Relaxed crystal structures

NaNbO2 (P-6m2), relaxed in HSE06:
{"group": "P-6m2", "cell": {"a": 2.941, "c": 5.803}, "sites": [["Nb", "1a", 0, 0, 0], ["Na", "1f", "2/3", "1/3", 0.5], ["O", "2h", "1/3", "2/3", 0.2227]]}

NaNbO2 (R3m), relaxed in HSE06:
{"group": "R3m", "cell": {"a": 2.937, "c": 17.525}, "sites": [["Nb", "3a", 0, 0, 0.3333], ["Na", "3a", 0, 0, 0.503], ["O", "3a", 0, 0, 0.0741], ["O", "3a", 0, 0, 0.9259]]}

Cu2O (Fd-3m), relaxed in HSE06:
{"group": "Fd-3m", "origin": 2, "cell": {"a": 8.448}, "sites": [["O", "8a", 0.125, 0.125, 0.125], ["Cu", "16c", 0, 0, 0]]}

Cu3BO3 (R32), relaxed in HSE06:
{"group": "R32", "cell": {"a": 9.298, "c": 3.364}, "sites": [["B", "3a", 0, 0, 0], ["O", "9d", 0.1474, 0, 0], ["Cu", "9d", 0.4773, 0, 0]]}

LiCu3O2 (R-3m), relaxed in HSE06:
{"group": "R-3m", "cell": {"a": 5.952, "c": 7.492}, "sites": [["Li", "3a", 0, 0, 0], ["Cu", "9e", 0.5, 0, 0], ["O", "6c", 0, 0, 0.2444]]}
